Relaxed crystal structures

Al2AsP (I-42d), relaxed in r2SCAN:
{"group": "I-42d", "cell": {"a": 5.578, "c": 11.149}, "sites": [["Al", "8d", 0.2611, 0.25, 0.125], ["As", "4a", 0, 0, 0], ["P", "4b", 0, 0, 0.5]]}

KAsN2 (I-42d), relaxed in r2SCAN:
{"group": "I-42d", "cell": {"a": 5.625, "c": 7.304}, "sites": [["N", "8d", 0.1187, 0.25, 0.125], ["As", "4a", 0, 0, 0], ["K", "4b", 0, 0, 0.5]]}

CsLi2As (I41/amd), relaxed in r2SCAN:
{"group": "I4_1/amd", "origin": 2, "cell": {"a": 8.723, "c": 7.835}, "sites": [["Cs", "4a", 0, 0.75, 0.125], ["Li", "8d", 0, 0, 0.5], ["As", "4b", 0, 0.25, 0.375]]}
